Relaxed structures: HfSi on BeTe(110)

The contact is strained to fit the semiconductor's face, in one or more orientations, and the learned potential PET-MAD chose the terminations. DFT then relaxed each cell, with the semiconductor's middle held.

A periodic cell with two interfaces (Be38Hf28Si27Te43), relaxed in r2SCAN:
136
Lattice="4.0024 5.6602 0 -8.0047 5.6602 0 -1.8309 -0.5055 42.2971" pbc="T T T"
Be -2.001 2.83 0
Be 2.001 2.83 0
Te -4.002 4.245 0
Te 0 4.245 0
Be -2.001 8.49 0
Te -4.002 9.905 0
Te -2.001 1.415 2.001
Be -8.005 5.66 2.001
Be -4.002 5.66 2.001
Be 0 5.66 2.001
Te -6.003 7.075 2.001
Te -2.001 7.075 2.001
Be -2.001 2.83 4.002
Te -4.002 4.245 4.002
Te 0 4.245 4.002
Be -6.003 8.49 4.002
Be -2.001 8.49 4.002
Te -4.002 9.905 4.002
Te -2.001 1.415 6.004
Be -8.005 5.66 6.004
Be -4.002 5.66 6.004
Be 0 5.66 6.004
Te -6.003 7.075 6.004
Te -2.001 7.075 6.004
Te -3.986 4.208 7.991
Te -0.008 4.194 7.977
Be -5.971 8.511 7.998
Be -2.017 8.522 7.966
Te -3.986 9.94 8.029
Be -1.991 2.753 8.063
Be -4.019 6.057 9.458
Be -0.012 5.898 9.622
Be -7.936 5.831 9.911
Te -1.999 7.169 9.986
Te -2.015 1.414 10.123
Te -5.966 7.244 10.068
Te -0.629 4.287 12.155
Te -7.513 4.82 12.397
Te -4 6.05 13.115
Te -0.601 8.165 13.246
Be 0.152 2.963 13.817
Si -1.012 1.256 14.512
Hf -2.347 3.678 14.483
Hf 0.539 5.755 14.5
Hf -3.405 8.631 14.527
Si -1.979 6.353 14.648
Hf -6.4 6.473 14.58
Si -5.942 9.224 14.563
Si -6.357 4.568 16.416
Hf -0.915 7.97 16.434
Si -2.357 1.756 16.453
Hf 0.132 2.965 16.512
Si -1.213 5.178 16.492
Hf -3.885 5.805 16.466
Si -5.228 8.034 16.475
Hf -4.906 10.797 16.529
Si -0.933 1.374 18.413
Hf -2.4 3.658 18.364
Si -4.945 4.189 18.365
Hf 0.571 5.812 18.377
Si -2.079 6.433 18.368
Hf -6.394 6.468 18.384
Hf -3.447 8.64 18.391
Si -6.08 9.255 18.422
Si -2.38 1.761 20.301
Hf 0.129 2.98 20.326
Si -6.387 4.582 20.309
Si -1.232 5.191 20.293
Hf -3.878 5.799 20.3
Si -5.235 8.016 20.312
Hf -0.921 7.957 20.289
Hf -4.925 10.804 20.328
Si -0.923 1.391 22.238
Hf -2.399 3.654 22.204
Si -4.945 4.178 22.221
Hf 0.564 5.825 22.233
Si -2.078 6.413 22.205
Hf -6.377 6.487 22.242
Hf -3.448 8.632 22.246
Si -6.081 9.264 22.242
Si -1.293 5.147 24.14
Hf -3.887 5.799 24.1
Hf -4.921 10.829 24.148
Si -2.38 1.808 24.152
Hf 0.141 2.99 24.204
Si -6.379 4.598 24.183
Hf -0.973 7.901 24.174
Si -5.226 8.051 24.178
Hf 0.528 5.838 25.969
Si -0.923 1.391 26.095
Si -4.989 4.193 26.077
Si -2.117 6.294 26.106
Hf -6.26 6.538 26.138
Hf -3.46 8.661 26.11
Hf -2.419 3.585 26.233
Si -6.06 9.337 26.21
Te -3.907 6.745 28.19
Be 2.051 5.062 28.323
Te 0.34 6.894 28.446
Te -7.803 6.292 28.486
Te -1.781 3.836 30.136
Te -5.821 3.817 30.273
Te -5.893 9.35 30.311
Be 0.092 2.333 30.388
Be -3.775 8.074 30.358
Be -3.784 2.535 30.53
Be -1.805 5.17 32.229
Be -5.828 5.138 32.293
Be 2.154 5.153 32.319
Te -7.847 6.546 32.327
Te -3.824 6.565 32.272
Te 0.184 6.589 32.332
Be -3.826 2.342 34.322
Be 0.154 2.33 34.309
Te -5.831 3.743 34.303
Te -1.828 3.76 34.266
Be -3.819 7.976 34.288
Te -5.834 9.384 34.296
Be -5.833 5.155 36.294
Be -1.831 5.155 36.294
Be 2.171 5.155 36.294
Te -7.834 6.57 36.294
Te -3.832 6.57 36.294
Te 0.17 6.57 36.294
Be -3.832 2.325 38.295
Be 0.17 2.325 38.295
Te -5.833 3.74 38.295
Te -1.831 3.74 38.295
Be -3.832 7.985 38.295
Te -5.833 9.4 38.295
Be -5.833 5.155 40.296
Be -1.831 5.155 40.296
Be 2.171 5.155 40.296
Te -7.834 6.57 40.296
Te -3.832 6.57 40.296
Te 0.17 6.57 40.296
